Relaxed surfaces of NbMo4 (I4/mmm)

Miller indices refer to the conventional cell with roughly a = 3.2 Å, c = 15.9 Å. A slab's termination, or an adsorbate's site, needn't be the most stable one. Unless it was free, the lattice is the bulk crystal's, which may come from another functional.

A (110) slab (16 Mo and 4 Nb atoms), relaxed in r2SCAN:
20
Lattice="4.4892 0 0 -2.2446 7.981 0 0 0 21.5138" pbc="T T F"
Nb 0 0 7.372
Mo 2.245 1.665 7.481
Mo 0 3.177 7.52
Mo 2.245 4.804 7.52
Mo 0 6.316 7.481
Nb 2.245 0 9.611
Mo 0 1.635 9.628
Mo 2.244 3.186 9.634
Mo 0 4.795 9.634
Mo 2.244 6.346 9.628
Nb 0 0 11.902
Mo 2.245 1.635 11.886
Mo 0 3.186 11.88
Mo 2.245 4.795 11.88
Mo 0 6.346 11.886
Mo 0 1.665 14.033
Mo 2.244 3.177 13.994
Mo 0 4.804 13.994
Mo 2.244 6.316 14.033
Nb 2.245 0 14.142

A (110) slab with H added as an adsorbate (1 H, 32 Mo and 8 Nb atoms), relaxed in r2SCAN with the first 20 atoms held:
41
Lattice="2.2446 7.981 0 -8.9784 0 0 0 0 21.5138" pbc="T T F"
Nb -4.489 0 6.122
Nb 0 0 6.122
Mo -6.733 1.665 6.231
Mo -2.244 1.665 6.231
Mo -4.49 6.316 6.231
Mo 0 6.316 6.231
Mo -4.489 3.177 6.27
Mo 0 3.177 6.27
Mo -6.734 4.804 6.27
Mo -2.244 4.804 6.27
Nb -6.734 0 8.361
Nb -2.245 0 8.361
Mo -4.489 1.635 8.378
Mo 0 1.635 8.378
Mo -6.734 3.186 8.384
Mo -2.245 3.186 8.384
Mo -4.489 4.795 8.384
Mo 0 4.795 8.384
Mo -6.734 6.346 8.378
Mo -2.245 6.346 8.378
Mo -6.729 1.637 10.636
Mo -2.245 1.633 10.634
Mo -4.479 3.185 10.625
Mo 0.001 3.185 10.629
Mo -6.737 4.798 10.637
Mo -2.242 4.797 10.63
Mo -4.485 6.347 10.647
Mo -0.006 6.347 10.632
Nb -4.488 0.004 10.658
Nb 2.24 7.978 10.659
Mo -6.738 3.17 12.735
Mo -2.249 3.19 12.748
Mo -4.481 1.688 12.787
Mo -0.006 1.668 12.786
Mo -4.459 4.818 12.776
Mo 0.006 4.806 12.753
Mo -6.754 6.317 12.796
Mo -2.211 6.32 12.786
Nb -6.733 0.009 12.923
Nb -2.242 0.007 12.91
H -5.198 6.281 13.931

A (110) slab with H added as an adsorbate (1 H, 32 Mo and 8 Nb atoms), relaxed in r2SCAN with the first 20 atoms held:
41
Lattice="2.2446 7.981 0 -8.9784 0 0 0 0 21.5138" pbc="T T F"
Nb -4.489 0 6.122
Nb 0 0 6.122
Mo -6.733 1.665 6.231
Mo -2.244 1.665 6.231
Mo -4.49 6.316 6.231
Mo 0 6.316 6.231
Mo -4.489 3.177 6.27
Mo 0 3.177 6.27
Mo -6.734 4.804 6.27
Mo -2.244 4.804 6.27
Nb -6.734 0 8.361
Nb -2.245 0 8.361
Mo -4.489 1.635 8.378
Mo 0 1.635 8.378
Mo -6.734 3.186 8.384
Mo -2.245 3.186 8.384
Mo -4.489 4.795 8.384
Mo 0 4.795 8.384
Mo -6.734 6.346 8.378
Mo -2.245 6.346 8.378
Mo -6.735 1.634 10.642
Mo -2.243 1.632 10.643
Mo -4.489 3.183 10.629
Mo 0.005 3.193 10.62
Mo -6.73 4.793 10.619
Mo -2.247 4.796 10.63
Mo -4.49 6.347 10.642
Mo 0.001 6.349 10.644
Nb -8.973 0 10.656
Nb -2.251 7.98 10.653
Mo -6.732 3.195 12.748
Mo -2.249 3.173 12.747
Mo -0.003 4.79 12.742
Mo -4.492 1.673 12.787
Mo 0.01 1.668 12.809
Mo -4.491 4.805 12.751
Mo -6.724 6.319 12.81
Mo -2.247 6.303 12.79
Nb -2.261 0.002 12.909
Nb -4.455 7.978 12.911
H -0.401 0.004 13.836

A (110) slab with H added as an adsorbate (1 H, 32 Mo and 8 Nb atoms), relaxed in r2SCAN with the first 20 atoms held:
41
Lattice="2.2446 7.981 0 -8.9784 0 0 0 0 21.5138" pbc="T T F"
Nb -4.489 0 6.122
Nb 0 0 6.122
Mo -6.733 1.665 6.231
Mo -2.244 1.665 6.231
Mo -4.49 6.316 6.231
Mo 0 6.316 6.231
Mo -4.489 3.177 6.27
Mo 0 3.177 6.27
Mo -6.734 4.804 6.27
Mo -2.244 4.804 6.27
Nb -6.734 0 8.361
Nb -2.245 0 8.361
Mo -4.489 1.635 8.378
Mo 0 1.635 8.378
Mo -6.734 3.186 8.384
Mo -2.245 3.186 8.384
Mo -4.489 4.795 8.384
Mo 0 4.795 8.384
Mo -6.734 6.346 8.378
Mo -2.245 6.346 8.378
Mo -6.732 1.631 10.636
Mo -2.246 1.639 10.642
Mo -4.497 3.186 10.621
Mo 0.004 3.186 10.638
Mo -6.733 4.799 10.63
Mo -2.25 4.796 10.637
Mo -4.49 6.347 10.633
Mo 0.008 6.353 10.634
Nb -6.727 7.98 10.648
Nb -4.489 0 10.652
Mo -6.695 3.18 12.749
Mo -4.485 4.808 12.749
Mo -4.485 1.662 12.79
Mo 0.021 1.674 12.808
Mo -2.276 3.176 12.765
Mo 0.023 4.807 12.763
Mo -6.736 6.326 12.79
Mo -2.257 6.312 12.782
Nb -6.737 0.004 12.904
Nb -0.002 7.973 12.893
H -0.7 3.22 13.86

A (110) slab with OH added as an adsorbate (1 H, 32 Mo, 8 Nb and 1 O atoms), relaxed in r2SCAN with the first 20 atoms held:
42
Lattice="2.2446 7.981 0 -8.9784 0 0 0 0 21.5138" pbc="T T F"
Nb -4.489 0 6.122
Nb 0 0 6.122
Mo -6.733 1.665 6.231
Mo -2.244 1.665 6.231
Mo -4.49 6.316 6.231
Mo 0 6.316 6.231
Mo -4.489 3.177 6.27
Mo 0 3.177 6.27
Mo -6.734 4.804 6.27
Mo -2.244 4.804 6.27
Nb -6.734 0 8.361
Nb -2.245 0 8.361
Mo -4.489 1.635 8.378
Mo 0 1.635 8.378
Mo -6.734 3.186 8.384
Mo -2.245 3.186 8.384
Mo -4.489 4.795 8.384
Mo 0 4.795 8.384
Mo -6.734 6.346 8.378
Mo -2.245 6.346 8.378
Mo -6.73 1.635 10.622
Mo -4.489 3.182 10.63
Mo -0.002 3.184 10.644
Mo -6.735 4.799 10.629
Mo -2.261 4.796 10.615
Mo -4.49 6.343 10.634
Mo -0.009 6.339 10.63
Nb 0 0.004 10.664
Mo -2.247 1.631 10.662
Nb -2.247 7.975 10.658
Mo -0.013 4.824 12.734
Mo -4.577 1.635 12.78
Mo 0.074 1.679 12.808
Mo -6.758 3.168 12.754
Mo -2.293 3.181 12.791
Mo -4.462 4.772 12.751
Mo -6.735 6.293 12.779
Mo -2.25 6.298 12.791
Nb -0.005 7.937 12.949
Nb -4.503 7.969 12.906
O -1.568 1.634 14.229
H -1.456 1.756 15.177

A (110) slab with OH added as an adsorbate (1 H, 32 Mo, 8 Nb and 1 O atoms), relaxed in r2SCAN with the first 20 atoms held:
42
Lattice="2.2446 7.981 0 -8.9784 0 0 0 0 21.5138" pbc="T T F"
Nb -4.489 0 6.122
Nb 0 0 6.122
Mo -6.733 1.665 6.231
Mo -2.244 1.665 6.231
Mo -4.49 6.316 6.231
Mo 0 6.316 6.231
Mo -4.489 3.177 6.27
Mo 0 3.177 6.27
Mo -6.734 4.804 6.27
Mo -2.244 4.804 6.27
Nb -6.734 0 8.361
Nb -2.245 0 8.361
Mo -4.489 1.635 8.378
Mo 0 1.635 8.378
Mo -6.734 3.186 8.384
Mo -2.245 3.186 8.384
Mo -4.489 4.795 8.384
Mo 0 4.795 8.384
Mo -6.734 6.346 8.378
Mo -2.245 6.346 8.378
Nb -4.485 0.002 10.649
Mo -6.744 1.631 10.649
Mo -2.239 1.636 10.645
Mo -4.485 3.183 10.628
Mo -0.013 3.199 10.607
Mo -6.742 4.776 10.608
Mo -2.246 4.802 10.625
Mo -4.499 6.346 10.646
Mo 0.006 6.345 10.647
Nb 2.237 7.978 10.674
Mo -6.731 3.201 12.725
Mo -4.488 4.803 12.741
Mo 0.012 4.792 12.744
Mo -4.488 1.67 12.789
Mo -0.05 1.675 12.833
Mo -2.233 3.163 12.76
Mo -6.757 6.299 12.835
Mo -2.258 6.312 12.788
Nb -6.714 0.008 12.92
Nb -0.064 7.973 12.921
O -8.469 0.003 14.24
H -8.473 0 15.203

A (110) slab with OH added as an adsorbate (1 H, 32 Mo, 8 Nb and 1 O atoms), relaxed in r2SCAN with the first 20 atoms held:
42
Lattice="2.2446 7.981 0 -8.9784 0 0 0 0 21.5138" pbc="T T F"
Nb -4.489 0 6.122
Nb 0 0 6.122
Mo -6.733 1.665 6.231
Mo -2.244 1.665 6.231
Mo -4.49 6.316 6.231
Mo 0 6.316 6.231
Mo -4.489 3.177 6.27
Mo 0 3.177 6.27
Mo -6.734 4.804 6.27
Mo -2.244 4.804 6.27
Nb -6.734 0 8.361
Nb -2.245 0 8.361
Mo -4.489 1.635 8.378
Mo 0 1.635 8.378
Mo -6.734 3.186 8.384
Mo -2.245 3.186 8.384
Mo -4.489 4.795 8.384
Mo 0 4.795 8.384
Mo -6.734 6.346 8.378
Mo -2.245 6.346 8.378
Mo -6.744 1.625 10.65
Mo -2.234 1.635 10.649
Mo -4.484 3.174 10.629
Mo -0.004 3.212 10.597
Mo -6.73 4.769 10.597
Mo -2.25 4.807 10.629
Mo -4.5 6.346 10.649
Mo 0.011 6.356 10.65
Nb -4.489 0 10.667
Nb 0 0 10.66
Mo -6.738 3.184 12.732
Mo 0.004 4.797 12.732
Mo -4.479 1.644 12.792
Mo -0.011 1.744 12.824
Mo -2.245 3.181 12.753
Mo -4.489 4.8 12.753
Mo -6.723 6.237 12.824
Mo -2.255 6.337 12.792
Nb -6.765 0.009 12.935
Nb 0.031 7.972 12.935
O 0 0 14.178
H 0 0 15.142

A (105) slab (16 Mo and 4 Nb atoms), relaxed in r2SCAN:
20
Lattice="3.1743 0 0 -1.5872 11.255 0 0 0 21.6113" pbc="T T F"
Nb 1.587 6.795 7.415
Mo 0 4.49 7.496
Mo 0 0.017 7.556
Mo 1.587 2.283 7.567
Mo 0 9.105 7.552
Mo 1.587 0.031 9.692
Mo 0 2.255 9.663
Nb 1.587 4.566 9.671
Mo 0 6.84 9.674
Mo 1.587 9.027 9.675
Mo 0 0.003 11.937
Nb 1.587 2.276 11.94
Mo 0 4.588 11.948
Mo 1.587 6.812 11.919
Mo 0 9.07 11.937
Mo 1.587 4.559 14.044
Mo 0 2.353 14.115
Mo 0 6.826 14.056
Mo 1.587 8.992 14.06
Nb 1.587 0.047 14.197

A (105) slab with H added as an adsorbate (1 H, 32 Mo and 8 Nb atoms), relaxed in r2SCAN with the first 20 atoms held:
41
Lattice="6.3487 0 0 -1.5872 11.255 0 0 0 21.6113" pbc="T T F"
Mo 0 4.49 6.246
Mo 3.174 4.49 6.246
Nb 1.587 6.795 6.165
Nb 4.762 6.795 6.165
Mo 0 0.017 6.306
Mo 3.174 0.017 6.306
Mo 1.587 2.283 6.317
Mo 4.762 2.283 6.317
Mo 0 9.105 6.302
Mo 3.174 9.105 6.302
Mo 1.587 0.031 8.442
Mo 4.762 0.031 8.442
Mo 0 2.255 8.413
Mo 3.174 2.255 8.413
Nb 1.587 4.566 8.421
Nb 4.762 4.566 8.421
Mo 0 6.84 8.424
Mo 3.174 6.84 8.424
Mo 1.587 9.027 8.425
Mo 4.762 9.027 8.425
Mo -0.002 0.013 10.687
Mo 3.174 0.002 10.696
Nb 1.584 2.278 10.691
Nb 4.762 2.279 10.691
Mo -0.001 4.589 10.695
Mo 3.174 4.586 10.693
Mo 1.587 6.808 10.655
Mo 4.76 6.812 10.659
Mo 0.003 9.072 10.68
Mo 3.174 9.071 10.682
Mo 1.586 4.572 12.792
Mo 4.76 4.56 12.796
Mo 0.002 6.838 12.804
Mo 3.173 6.838 12.801
Mo 1.586 8.975 12.827
Mo 4.762 8.975 12.804
Mo -0.001 2.363 12.875
Mo 3.173 2.393 12.863
Nb 1.574 0.064 12.968
Nb 4.777 0.064 12.968
H 1.586 10.475 14.013

A (105) slab with H added as an adsorbate (1 H, 32 Mo and 8 Nb atoms), relaxed in r2SCAN with the first 20 atoms held:
41
Lattice="6.3487 0 0 -1.5872 11.255 0 0 0 21.6113" pbc="T T F"
Mo 0 4.49 6.246
Mo 3.174 4.49 6.246
Nb 1.587 6.795 6.165
Nb 4.762 6.795 6.165
Mo 0 0.017 6.306
Mo 3.174 0.017 6.306
Mo 1.587 2.283 6.317
Mo 4.762 2.283 6.317
Mo 0 9.105 6.302
Mo 3.174 9.105 6.302
Mo 1.587 0.031 8.442
Mo 4.762 0.031 8.442
Mo 0 2.255 8.413
Mo 3.174 2.255 8.413
Nb 1.587 4.566 8.421
Nb 4.762 4.566 8.421
Mo 0 6.84 8.424
Mo 3.174 6.84 8.424
Mo 1.587 9.027 8.425
Mo 4.762 9.027 8.425
Mo 0.001 0.004 10.689
Mo 3.172 0.001 10.689
Nb 1.586 2.28 10.7
Nb 4.761 2.28 10.679
Mo -0.003 4.587 10.697
Mo 3.174 4.586 10.697
Mo 1.587 6.807 10.659
Mo 4.762 6.812 10.663
Mo 0.001 9.063 10.67
Mo 3.175 9.066 10.674
Mo 1.587 4.599 12.782
Mo 4.763 4.551 12.792
Mo 3.181 6.837 12.815
Mo -0.001 6.852 12.811
Mo 1.593 8.968 12.809
Mo 4.756 8.969 12.809
Nb 1.59 0.024 12.941
Nb 4.765 0.04 12.947
Mo -0.016 2.359 12.902
Mo 3.191 2.363 12.899
H 1.584 1.803 13.93

A (105) slab with OH added as an adsorbate (1 H, 32 Mo, 8 Nb and 1 O atoms), relaxed in r2SCAN with the first 20 atoms held:
42
Lattice="6.3487 0 0 -1.5872 11.255 0 0 0 21.6113" pbc="T T F"
Mo 0 4.49 6.246
Mo 3.174 4.49 6.246
Nb 1.587 6.795 6.165
Nb 4.762 6.795 6.165
Mo 0 0.017 6.306
Mo 3.174 0.017 6.306
Mo 1.587 2.283 6.317
Mo 4.762 2.283 6.317
Mo 0 9.105 6.302
Mo 3.174 9.105 6.302
Mo 1.587 0.031 8.442
Mo 4.762 0.031 8.442
Mo 0 2.255 8.413
Mo 3.174 2.255 8.413
Nb 1.587 4.566 8.421
Nb 4.762 4.566 8.421
Mo 0 6.84 8.424
Mo 3.174 6.84 8.424
Mo 1.587 9.027 8.425
Mo 4.762 9.027 8.425
Mo 1.586 6.806 10.647
Mo -0.001 0.014 10.677
Nb 1.586 2.277 10.695
Nb 4.761 2.277 10.694
Mo -0.002 4.587 10.693
Mo 3.176 4.592 10.686
Mo 4.761 6.811 10.653
Mo 0.003 9.079 10.685
Mo 3.174 9.075 10.688
Mo 1.586 11.253 10.712
Mo 1.584 4.577 12.792
Mo 4.765 4.565 12.794
Mo 0.006 6.84 12.802
Mo 3.17 6.842 12.802
Mo 1.585 8.926 12.838
Mo 4.762 8.974 12.792
Mo 0.001 2.336 12.886
Mo 3.174 2.459 12.856
Nb 1.556 0.065 12.987
Nb 4.799 0.06 12.988
O 1.588 10.561 14.299
H 1.588 10.414 15.25

A (105) slab with OH added as an adsorbate (1 H, 32 Mo, 8 Nb and 1 O atoms), relaxed in r2SCAN with the first 20 atoms held:
42
Lattice="6.3487 0 0 -1.5872 11.255 0 0 0 21.6113" pbc="T T F"
Mo 0 4.49 6.246
Mo 3.174 4.49 6.246
Nb 1.587 6.795 6.165
Nb 4.762 6.795 6.165
Mo 0 0.017 6.306
Mo 3.174 0.017 6.306
Mo 1.587 2.283 6.317
Mo 4.762 2.283 6.317
Mo 0 9.105 6.302
Mo 3.174 9.105 6.302
Mo 1.587 0.031 8.442
Mo 4.762 0.031 8.442
Mo 0 2.255 8.413
Mo 3.174 2.255 8.413
Nb 1.587 4.566 8.421
Nb 4.762 4.566 8.421
Mo 0 6.84 8.424
Mo 3.174 6.84 8.424
Mo 1.587 9.027 8.425
Mo 4.762 9.027 8.425
Mo 0.001 0.012 10.69
Mo 3.172 0.006 10.693
Nb 1.586 2.283 10.716
Nb 4.761 2.287 10.662
Mo -0.002 4.584 10.7
Mo 3.175 4.585 10.699
Mo 1.588 6.81 10.655
Mo 4.759 6.809 10.663
Mo -0.001 9.063 10.663
Mo 3.174 9.066 10.664
Mo 4.762 4.523 12.807
Mo 1.584 4.675 12.793
Mo 3.186 6.848 12.814
Mo -0.006 6.853 12.81
Mo 1.584 8.976 12.81
Mo 4.764 8.992 12.81
Nb 4.761 0.013 12.908
Mo -0.047 2.387 12.928
Mo 3.222 2.39 12.927
Nb 0.001 11.244 12.97
O 1.585 1.727 14.272
H 1.584 1.85 15.227
